Relaxed surfaces of TaC4Zr2N2Hf3 (Pmma)

Miller indices refer to the conventional cell with roughly a = 4.6 Å, b = 4.6 Å, c = 13.7 Å. A slab's termination, or an adsorbate's site, needn't be the most stable one. Unless it was free, the lattice is the bulk crystal's, which may come from another functional.

A (001) slab with O added as an adsorbate (C16Hf12N8OTa4Zr8), relaxed in r2SCAN with the first 24 atoms held:
49
Lattice="4.5879 4.5871 0 -4.5879 4.5871 0 0 0 26.479" pbc="T T F"
N 0 1.147 6.27
N -2.294 3.44 6.258
N 2.294 3.44 6.258
N 0 5.734 6.27
Zr 0 3.44 6.381
Zr -2.294 5.734 6.354
Zr 2.294 5.734 6.354
Zr 0 8.027 6.381
C 0 3.44 8.543
C -2.294 5.734 8.502
C 2.294 5.734 8.502
C 0 8.027 8.543
Hf 0 1.147 8.63
Hf -2.294 3.44 8.609
Hf 2.294 3.44 8.609
Hf 0 5.734 8.63
C 0 1.147 10.88
C -2.294 3.44 10.864
Ta 0 3.44 10.858
C 2.294 3.44 10.864
Hf -2.294 5.734 10.879
C 0 5.734 10.88
Hf 2.294 5.734 10.879
Ta 0 8.027 10.858
Ta 0.003 1.149 13.084
Hf -2.293 3.441 13.108
C 0.004 3.436 13.115
Hf 2.294 3.441 13.1
C -2.298 5.738 13.135
Ta 0 5.733 13.101
C 2.289 5.738 13.118
C 0.004 8.024 13.095
Hf 0.022 3.416 15.383
C -2.282 3.451 15.445
C -0.008 5.724 15.407
Hf 2.316 5.715 15.387
Hf -2.32 5.757 15.395
Hf -0.018 8.048 15.376
C 0.003 1.149 15.478
C 2.292 3.438 15.507
N 2.171 5.851 17.545
N 0.113 7.909 17.529
Zr -2.305 3.431 17.59
Zr 0.008 5.742 17.565
N 0.009 3.43 17.758
N -2.308 5.746 17.773
Zr -0.071 1.075 17.875
Zr 2.366 3.511 17.881
O 3.457 4.593 19.249

A (001) slab with O added as an adsorbate (C16Hf12N8OTa4Zr8), relaxed in r2SCAN with the first 24 atoms held:
49
Lattice="4.5879 4.5871 0 -4.5879 4.5871 0 0 0 26.479" pbc="T T F"
N 0 1.147 6.27
N -2.294 3.44 6.258
N 2.294 3.44 6.258
N 0 5.734 6.27
Zr 0 3.44 6.381
Zr -2.294 5.734 6.354
Zr 2.294 5.734 6.354
Zr 0 8.027 6.381
C 0 3.44 8.543
C -2.294 5.734 8.502
C 2.294 5.734 8.502
C 0 8.027 8.543
Hf 0 1.147 8.63
Hf -2.294 3.44 8.609
Hf 2.294 3.44 8.609
Hf 0 5.734 8.63
C 0 1.147 10.88
C -2.294 3.44 10.864
Ta 0 3.44 10.858
C 2.294 3.44 10.864
Hf -2.294 5.734 10.879
C 0 5.734 10.88
Hf 2.294 5.734 10.879
Ta 0 8.027 10.858
Ta 0 1.147 13.086
Hf -2.294 3.44 13.098
C 0 3.445 13.112
Hf 2.294 3.44 13.098
C -2.288 5.734 13.132
Ta 0 5.734 13.1
C 2.288 5.734 13.132
C 0 8.023 13.112
C 0 1.147 15.355
Hf 0 3.406 15.382
Hf -2.328 5.734 15.393
C 0 5.734 15.427
Hf 2.328 5.734 15.393
Hf 0 8.061 15.382
C -2.294 3.44 15.507
C 2.294 3.44 15.507
Zr 0 5.734 17.595
Zr -2.294 3.44 17.662
Zr 2.294 3.44 17.662
N 0 3.487 17.678
N -2.246 5.734 17.69
N 2.246 5.734 17.69
N 0 7.98 17.678
Zr 0 1.147 18.121
O 0 1.147 19.901
